Relaxed structures: amorphous Ge24Se54Te22

A learned potential made each cell by melting and quenching, and DFT then relaxed it at 0 K.

A cell of the glass, with its volume free (Ge24Se54Te22), relaxed in r2SCAN+rVV10:
100
Lattice="14.7862 0 0 0 14.7862 0 0 0 14.7862" pbc="T T T"
Te 6.531 5.381 0.018
Se 11.62 9.004 0.168
Se 3.052 1.903 0.444
Te 1.478 4.013 0.452
Se 8.427 11.22 0.577
Ge 10.475 6.968 0.731
Ge 3.972 13.055 0.868
Se 4.762 10.828 1.035
Ge 1.617 0.081 1.055
Se 4.016 5.401 1.174
Se 14.161 0.344 1.524
Se 9.235 1.751 1.622
Se 12.019 5.359 1.659
Ge 10.005 9.851 1.677
Ge 6.741 11.407 2.272
Te 10.365 14.345 2.259
Se 9.056 7.817 2.449
Se 2.905 13.92 2.832
Se 1.82 10.041 3.113
Se 5.781 2.466 3.158
Ge 4.721 4.631 3.292
Se 10.854 11.253 3.398
Te 14.681 11.648 3.422
Te 6.508 13.732 3.376
Ge 8.15 2.52 3.633
Se 8.917 4.745 3.896
Se 12.302 6.162 3.862
Se 12.399 2.511 4.031
Se 7.031 10.068 4.205
Te 12.769 9.819 4.329
Ge 10.992 0.644 4.513
Se 2.672 4.9 4.541
Se 6.035 6.228 4.455
Ge 11.091 4.327 4.745
Se 0.327 7.57 5.306
Ge 1.84 9.404 5.403
Ge 6.976 12.174 5.394
Se 14.756 0.148 5.53
Se 8.906 1.275 5.526
Ge 4.06 6.406 5.734
Te 12.455 13.784 5.906
Se 3.984 8.758 6.101
Se 9.78 7.959 6.214
Te 9.467 12.198 6.248
Se 1.208 11.354 6.656
Se 11.443 4.444 7.091
Se 3.658 14.024 7.23
Se 6.051 2.036 7.363
Se 0.072 3.607 7.535
Te 5.378 12.154 7.529
Se 7.601 5.133 7.618
Ge 9.798 6.045 7.666
Te 0.688 1.118 7.766
Te 0.025 7.276 7.858
Se 4.291 5.515 7.953
Ge 9.673 9.066 8.338
Se 8.798 13.5 8.348
Se 7.382 9.73 8.459
Te 1.843 5.186 8.679
Se 11.398 10.671 8.666
Ge 4.657 0.773 8.785
Ge 7.447 3.15 8.949
Ge 1.618 10.83 8.947
Se 9.401 1.874 9.353
Se 3.07 9.03 9.513
Se 10.249 7.177 9.701
Se 12.424 14.07 9.698
Se 2.963 2.173 9.809
Ge 10.508 12.605 9.753
Se 14.288 10.353 9.931
Se 1.974 12.827 10.283
Te 10.915 3.555 10.514
Se 5.937 14.571 10.519
Ge 7.264 9.32 10.802
Se 14.462 7.455 10.9
Se 6.347 3.755 10.983
Se 6.622 7.048 10.985
Te 14.451 4.915 11.412
Ge 1.859 8.398 11.474
Ge 0.465 11.609 11.703
Se 9.396 9.613 11.751
Ge 5.571 1.698 11.902
Se 5.497 10.34 12.023
Ge 12.7 14.407 12.041
Te 9.474 12.169 12.132
Se 3.219 1.907 12.231
Te 14.501 1.531 12.266
Se 3.177 6.773 12.582
Ge 5.237 8.027 12.637
Se 1.585 10.062 13.137
Se 13.598 12.483 13.146
Te 10.513 0.205 13.198
Te 10.185 3.235 13.16
Te 9.205 6.012 13.46
Se 6.672 1.483 13.998
Te 13.704 5.565 14.014
Se 2.113 13.202 14.206
Te 6.217 13.82 14.464
Te 13.784 2.59 14.768
Se 6.275 7.908 14.769

A cell of the glass, with its volume free (Ge24Se54Te22), relaxed in r2SCAN+rVV10:
100
Lattice="14.7574 0 0 0 14.7574 0 0 0 14.7574" pbc="T T T"
Se 4.33 12.279 0.13
Te 2.187 2.263 0.401
Se 5.524 6.555 0.488
Se 0.91 13.308 0.487
Se 9.058 7.205 0.688
Te 12.632 3.419 0.77
Se 12.102 14.234 1.034
Te 8.405 1.081 1.398
Se 10.48 10.999 1.402
Se 12.856 7.772 1.841
Ge 12.729 10.188 1.79
Ge 2.607 12.312 1.823
Ge 7.166 7.121 2.145
Ge 12.746 1.34 2.371
Se 3.543 3.219 2.372
Te 1.805 9.841 2.473
Ge 10.819 13.04 2.606
Te 3.009 5.614 2.847
Se 0.3 0.978 2.942
Se 6.47 9.229 3.012
Se 10.914 5.192 3.261
Se 8.85 14.254 3.338
Se 3.071 13.852 3.565
Se 10.257 8.757 3.817
Te 13.932 11.346 3.81
Te 8.915 3.746 3.868
Se 7.205 5.723 4.047
Te 5.329 12.849 4.279
Se 3.248 9.006 4.495
Te 11.434 1.599 4.648
Se 1.139 5.382 4.589
Ge 8.129 9.375 4.703
Se 11.761 12.485 4.663
Te 11.034 6.792 5.216
Ge 0.153 1.629 5.255
Se 13.237 3.336 5.284
Se 8.262 11.689 5.331
Se 6.37 1.98 5.989
Se 2.383 1.951 6.058
Ge 2.351 4.301 6.362
Se 13.976 14.522 6.354
Se 4.531 5.241 6.508
Te 1.933 8.004 6.472
Te 4.511 11.64 6.596
Te 1.405 13.227 6.627
Se 7.808 8.498 6.901
Se 11.245 10.457 7.192
Ge 8.866 10.596 7.379
Te 7.238 0.158 7.568
Ge 5.687 3.516 7.649
Te 4.801 13.887 8.22
Se 1.212 4.873 8.393
Se 2.14 9.515 8.493
Te 10.92 2.683 8.72
Te 12.46 6.828 8.706
Se 7.508 4.575 8.767
Se 11.852 13.625 8.987
Ge 11.633 9.208 9.144
Se 7.944 11.951 9.11
Se 1.277 12.483 9.109
Se 4.375 2.406 9.316
Te 4.504 9.664 9.562
Se 14.726 1.494 9.734
Ge 12.372 1.008 9.92
Ge 2.914 4.192 9.909
Se 9.594 8.764 10.279
Se 13.405 10.211 10.325
Se 4.306 5.961 10.649
Ge 0.817 14.235 10.636
Ge 12.41 12.283 10.835
Ge 6.397 4.827 10.87
Ge 8.979 10.924 11.015
Ge 13.095 6.556 11.219
Ge 10.798 3.671 11.338
Se 8.256 1.154 11.362
Se 0.579 7.358 11.496
Se 13.179 4.284 11.572
Te 5.793 12.571 11.642
Se 1.709 3.38 11.756
Se 7.503 6.733 11.804
Te 3.639 9.214 12.145
Se 2.686 14.698 12.089
Se 11.609 1.303 12.247
Se 1.715 10.849 12.217
Se 14.032 13.31 12.231
Se 10.555 12.124 12.299
Ge 6.957 2.874 12.381
Se 7.261 10.747 12.655
Se 11.726 7.653 12.853
Ge 6.945 14.568 12.882
Se 5.367 1.501 13.478
Ge 2.457 12.756 13.497
Te 3.334 4.244 13.556
Te 13.873 1.778 13.749
Se 0.68 6.802 13.781
Se 8.321 3.81 14.116
Ge 7.545 6.035 14.053
Ge 13.525 8.11 14.342
Se 14.005 10.44 14.546
Se 8.091 13.662 14.727

A cell of the glass, with its volume free (Ge24Se54Te22), relaxed in r2SCAN+rVV10:
100
Lattice="14.6861 0 0 0 14.6861 0 0 0 14.6861" pbc="T T T"
Ge 8.579 1.733 0.063
Se 9.212 4.012 0.136
Te 2.197 3.361 0.222
Te 3.918 9.602 0.291
Se 3.951 12.079 0.797
Se 13.302 11.663 1.11
Te 5.486 3.048 1.338
Te 7.242 7.163 1.33
Se 1.695 9.166 1.484
Te 14.595 2.892 1.683
Ge 7.589 4.626 1.752
Te 3.371 5.404 1.845
Se 8.816 0.657 2.19
Se 2.975 0.425 2.501
Se 6.811 10.48 2.787
Se 11.725 2.7 2.872
Se 10.345 9.814 2.864
Te 1.12 6.433 3.033
Ge 4.846 11.834 2.999
Ge 12.414 10.948 3.194
Te 0.621 14.392 3.182
Se 11.915 6.495 3.468
Ge 6.513 8.239 3.604
Ge 9.533 2.311 3.707
Se 6.069 13.759 3.69
Se 8.429 4.391 3.969
Se 14.131 9.521 3.967
Se 12.03 13.145 4.107
Se 4.412 7.475 4.19
Ge 12.537 4.378 4.324
Te 0.527 3.997 4.358
Se 3.14 10.892 4.411
Ge 4.305 0.427 4.499
Se 5.528 2.436 4.851
Ge 1.775 12.825 4.916
Ge 9.563 9.735 5.134
Ge 12.833 7.923 5.158
Se 8.04 7.939 5.406
Se 9.541 0.988 5.686
Se 8.837 11.879 5.952
Ge 12.979 13.376 6.273
Se 3.111 14.233 6.318
Se 13.475 1.04 6.411
Te 6.363 11.586 6.414
Se 11.644 4.304 6.513
Se 0.207 12.003 6.539
Se 11.331 9.081 6.584
Te 1.644 8.821 6.808
Ge 11.334 1.967 6.883
Te 14.414 6.758 6.89
Te 4.16 7.829 6.986
Ge 5.507 3.019 7.183
Se 7.711 3.989 7.367
Se 3.628 4.479 7.608
Te 1.944 2.594 8.006
Se 11.519 12.805 8.042
Se 7.4 0.484 8.805
Se 5.178 1.281 8.775
Te 6.373 10.85 9.036
Ge 8.48 2.573 9.122
Se 10.787 1.952 9.187
Se 6.872 6.821 9.345
Se 13.583 9.829 9.306
Se 10.576 5.984 9.365
Se 0.365 13.601 9.465
Se 3.485 8.069 9.739
Ge 13.179 12.16 9.652
Se 9.578 9.632 10.06
Se 14.337 5.587 10.274
Te 5.182 12.939 10.432
Se 1.222 2.647 10.452
Ge 8.556 5.776 10.647
Ge 11.816 9.697 10.898
Ge 5.397 7.653 11.03
Te 3.112 11.131 10.963
Se 7.966 3.537 11.215
Ge 12.144 5.857 11.165
Se 2.493 1.011 11.644
Se 12.065 11.959 11.748
Ge 0.78 14.053 11.744
Te 3.201 4.807 11.786
Ge 1.02 6.277 12.144
Ge 8.55 9.057 12.146
Se 6.244 9.628 12.15
Se 1.38 8.628 12.2
Te 7.954 13.789 12.28
Se 12.095 7.906 12.454
Se 11.608 4.083 12.649
Se 8.696 6.752 12.786
Se 4.873 6.322 12.943
Se 1.861 12.261 12.876
Te 13.41 0.111 13.154
Se 9.905 0.597 13.165
Te 13.873 2.847 13.312
Se 9.522 10.307 13.941
Se 6.305 1.514 14.095
Se 0.003 6.118 14.307
Ge 0.306 8.506 14.331
Te 7.677 12.019 14.353
Se 12.882 9.662 14.631

A cell of the glass, with its volume free (Ge24Se54Te22), relaxed in r2SCAN+rVV10:
100
Lattice="14.7443 0 0 0 14.7443 0 0 0 14.7443" pbc="T T T"
Se 0.954 6.955 0.08
Se 14.323 0.891 0.536
Ge 6.751 3.167 0.644
Se 12.6 8.615 0.6
Te 10.809 1.638 0.778
Te 7.005 10.435 0.765
Se 12.611 4.445 0.871
Ge 11.63 10.729 1.032
Ge 1.858 1.311 1.061
Se 4.783 4.459 1.067
Se 13.123 12.529 1.082
Se 1.598 10.372 1.346
Se 9.478 14.173 1.272
Se 7.858 8.201 1.593
Ge 13.995 2.785 1.933
Te 2.945 14.023 2.28
Se 1.518 3.284 2.409
Se 5.265 10.994 2.611
Ge 14.699 11.567 2.578
Te 7.197 1.691 2.798
Te 11.774 5.826 3.048
Se 10.257 10.732 2.979
Te 5.998 5.483 3.082
Te 4.063 8.918 3.518
Te 10.614 1.926 3.623
Se 0.915 13.424 3.728
Te 9.541 4.524 3.85
Se 14.001 9.668 3.862
Se 13.128 2.188 4.056
Se 5.973 3.292 4.406
Te 0.186 6.318 4.688
Ge 11.874 10.297 4.679
Se 7.615 10.326 4.964
Te 2.906 6.17 5.37
Ge 5.846 8.783 5.427
Se 4.186 12.651 5.598
Se 7.292 6.844 5.831
Se 11.106 8.298 5.847
Se 12.276 12.175 6.055
Te 4.429 0.422 6.167
Ge 8.792 8.691 6.223
Se 11.977 4.392 6.436
Ge 14.233 5.023 6.845
Se 1.257 10.491 6.929
Se 0.907 3.136 7.075
Ge 2.476 12.496 7.235
Se 0.946 14.32 7.183
Se 4.578 3.329 7.293
Se 4.711 9.351 7.445
Se 8.101 3.315 7.637
Ge 13.892 11.357 7.691
Se 2.78 6.54 7.929
Te 7.266 12.696 7.851
Te 11.867 2.381 7.986
Ge 2.606 4.199 8.391
Ge 5.235 14.22 8.488
Se 8.538 9.063 8.601
Se 14.185 6.498 8.699
Ge 6.494 10.339 8.652
Ge 6.19 3.08 9.034
Se 13.048 9.648 9.121
Se 10.455 14.425 9.082
Ge 9.84 3.473 9.246
Te 14.359 13.427 9.171
Te 10.022 11.92 9.437
Se 3.631 12.66 9.367
Se 10.309 5.773 9.626
Se 6.761 6.511 9.571
Se 5.954 1.019 10.178
Ge 12.611 5.533 10.214
Se 1.96 1.095 10.328
Se 12.182 11.202 10.662
Se 13.276 3.291 10.791
Se 6.047 4.595 10.836
Te 2.407 3.766 10.914
Se 5.896 10.142 10.954
Ge 9.849 0.368 11.246
Te 2.44 6.75 11.198
Se 9.315 2.662 11.416
Ge 6.702 7.946 11.477
Se 12.875 7.061 12.014
Se 8.211 13.658 12.19
Ge 2.586 0.275 12.408
Se 0.108 10.015 12.472
Se 4.58 13.586 12.501
Ge 0.333 6.27 12.615
Se 8.817 7.992 12.569
Te 2.242 11.369 12.579
Se 11.609 14.675 12.859
Te 14.458 3.741 13.045
Se 0.926 13.507 13.228
Se 5.389 7.055 13.267
Se 6.897 1.521 13.707
Ge 9.883 13.334 13.839
Se 3.051 2.081 13.909
Se 10.211 11.006 13.882
Ge 7.546 6.952 14.301
Te 8.738 4.657 14.638
Ge 0.089 9.153 14.696
Te 5.621 14.251 14.717

A cell of the glass, with its volume free (Ge24Se54Te22), relaxed in r2SCAN+rVV10:
100
Lattice="14.8085 0 0 0 14.8085 0 0 0 14.8085" pbc="T T T"
Se 8.415 4.681 0.112
Te 13.32 8.14 0.3
Te 9.625 0.972 0.353
Se 2.718 7.344 0.385
Se 0.681 0.603 0.462
Se 12.084 0.548 0.843
Ge 12.41 2.811 1.459
Ge 3.156 5.311 1.54
Ge 1.127 11.456 1.471
Se 13.591 12.093 1.469
Se 6.429 12.173 1.892
Se 5.333 4.626 2.133
Te 11.287 7.785 2.145
Ge 8.816 3.992 2.414
Se 8.022 9.111 2.413
Se 14.378 3.497 2.621
Se 1.322 9.314 2.574
Ge 0.685 1.384 2.738
Te 6.325 14.68 2.661
Te 2.571 13.119 2.814
Te 5.593 8.609 3.084
Se 10.079 12.395 3.108
Se 11.004 3.538 3.201
Ge 7.973 11.267 3.379
Ge 8.826 0.54 3.524
Se 2.972 1.542 3.511
Se 1.776 5.374 3.542
Se 8.627 6.098 3.499
Se 7.358 2.621 3.645
Ge 6.276 6.169 3.773
Se 13.99 0.165 4.14
Te 13.333 7.559 4.085
Ge 0.813 13.383 4.738
Ge 1.402 10.003 4.87
Te 3.135 7.004 5.014
Se 14.387 11.422 5.278
Se 10.968 12.12 5.266
Te 3.141 3.19 5.457
Se 3.574 10.727 5.481
Se 7.264 11.389 5.622
Te 12.727 5.496 5.768
Se 8.459 0.346 6.024
Se 1.063 8.006 6.139
Ge 8.969 12.921 6.302
Te 5.946 5.556 6.374
Se 9.661 8.173 6.671
Se 1.841 14.146 6.715
Te 8.282 4.272 7.011
Se 4.745 1.81 7.068
Ge 2.91 12.116 7.314
Ge 11.723 7.24 7.389
Se 14.412 2.525 7.746
Se 13.237 9.052 7.888
Ge 8.967 6.459 8.209
Se 4.948 12.78 8.328
Se 11.106 0.841 8.435
Se 9.004 12.305 8.592
Se 2.71 4.786 8.673
Te 5.637 10.347 8.744
Se 1.601 10.873 8.847
Se 12.902 12.371 8.793
Ge 4.022 2.8 9.094
Ge 13.283 1.163 9.313
Se 11.044 6.126 9.382
Ge 10.883 13.486 9.396
Ge 1.038 3.317 9.491
Te 7.007 7.272 9.713
Se 14.021 8.196 9.904
Se 14.264 13.895 9.938
Se 7.071 0.275 10.088
Te 3.418 9.497 10.156
Se 2.388 1.541 10.31
Se 5.693 3.867 10.44
Se 10.432 9.833 10.607
Se 14.383 4.181 11.152
Te 9.572 3.19 11.273
Ge 7.129 2.246 11.42
Se 13.637 1.987 11.546
Ge 12.507 9.168 11.491
Se 4.081 13.112 11.645
Ge 6.429 13.516 11.742
Se 7.508 11.374 11.822
Se 10.694 13.721 11.769
Te 8.2 6.428 12.083
Ge 9.879 11.54 12.201
Se 13.748 10.953 12.437
Te 5.3 9.069 12.879
Te 3.954 6.724 13.04
Se 12.1 7.339 13.012
Se 7.719 8.422 13.595
Ge 9.992 3.224 13.859
Te 6.548 1.917 13.97
Se 6.714 14.162 14.015
Se 1.92 11.176 14.08
Te 4.047 12.804 14.23
Se 12.182 4.077 14.262
Se 2.342 3.955 14.54
Se 10.364 10.985 14.506
Te 2.964 1.477 14.61
Ge 12.731 10.761 14.552

A cell of the glass, with its volume free (Ge24Se54Te22), relaxed in r2SCAN+rVV10:
100
Lattice="14.919 0 0 0 14.919 0 0 0 14.919" pbc="T T T"
Se 12.945 2.66 0.21
Ge 11.577 4.606 0.298
Te 3.724 6.26 0.277
Te 7.855 10.552 0.497
Se 12.61 10.566 0.497
Ge 11.248 1.045 0.585
Te 4.618 12.33 0.559
Se 1.263 8.866 0.667
Se 9.526 12.525 0.695
Ge 13.391 12.803 0.782
Se 5.046 8.343 1.244
Se 9.235 1.863 1.521
Se 7.445 5.561 1.492
Ge 14.494 10.075 1.84
Te 2.231 1.863 1.906
Te 9.331 8.736 1.857
Te 0.283 5.369 2.14
Se 12.041 14.288 2.066
Se 5.852 1.942 2.15
Ge 3.104 9.221 2.18
Se 0.244 12.327 2.287
Se 11.074 5.269 2.515
Se 3.584 11.471 2.767
Ge 6.585 4.031 3.034
Se 0.121 1.373 3.235
Ge 10.069 3.242 3.268
Se 13.607 8.75 3.608
Te 6.627 13.633 3.607
Ge 4.055 2.42 3.66
Ge 14.83 3.597 4.036
Ge 0.475 7.215 3.955
Se 10.076 11.734 4.097
Se 4.603 4.667 4.187
Ge 8.846 9.711 4.221
Se 2.588 8.23 4.297
Se 11.596 1.936 4.548
Se 6.487 9.689 4.573
Se 8.27 3.828 4.697
Te 2.738 14.071 4.851
Se 8.185 0.118 5.04
Se 12.84 3.774 5.409
Se 9.987 8.021 5.518
Ge 6.119 11.889 5.472
Se 1.612 4.041 5.643
Se 3.757 1.343 5.738
Ge 9.344 13.151 5.877
Se 13.054 10.782 6.232
Te 0.083 6.008 6.269
Te 3.723 12.2 6.588
Te 0.012 0.542 7.046
Ge 11.422 9.201 6.959
Se 7.781 11.95 7.198
Se 11.102 14.087 7.186
Se 10.022 4.504 7.637
Se 6.08 5.336 7.652
Ge 12.03 12.054 7.968
Se 12.691 7.535 8.086
Te 13.878 2.75 8.587
Te 4.662 9.245 8.584
Se 10.378 10.487 8.651
Te 2.328 7.815 8.766
Ge 8.109 5.256 8.859
Se 2.569 4.165 8.969
Ge 10.991 6.184 9.012
Te 1.17 14.094 9.035
Se 3.375 0.547 9.432
Ge 4.824 4.51 9.528
Se 5.955 12.79 9.493
Se 8.998 7.36 9.571
Te 0.016 10.347 9.58
Se 13.5 12.552 9.77
Se 6.065 2.548 10.105
Ge 2.284 2.33 10.537
Se 12.125 5.146 10.82
Se 7.792 3.949 10.864
Ge 4.571 10.201 11.009
Se 4.098 12.537 10.959
Te 14.681 2.045 11.078
Ge 2.91 7.08 11.236
Se 5.081 6.11 11.316
Ge 7.352 12.172 11.363
Se 9.727 12.289 11.456
Se 11.745 9.042 11.81
Se 6.782 9.922 11.846
Se 0.996 5.903 12.042
Te 14.27 9.404 12.052
Ge 11.577 6.784 12.457
Se 3.091 9.108 12.492
Se 3.506 2.758 12.567
Te 1.067 12.471 13.015
Se 6.874 13.741 13.103
Se 10.646 0.453 13.288
Se 9.342 6.506 13.257
Ge 9.228 13.469 13.477
Se 13.941 13.833 13.619
Se 9.749 4.252 13.725
Te 1.742 4.143 13.76
Te 6.08 5.139 14.319
Se 12.964 6.335 14.357
Te 2.876 14.088 14.367
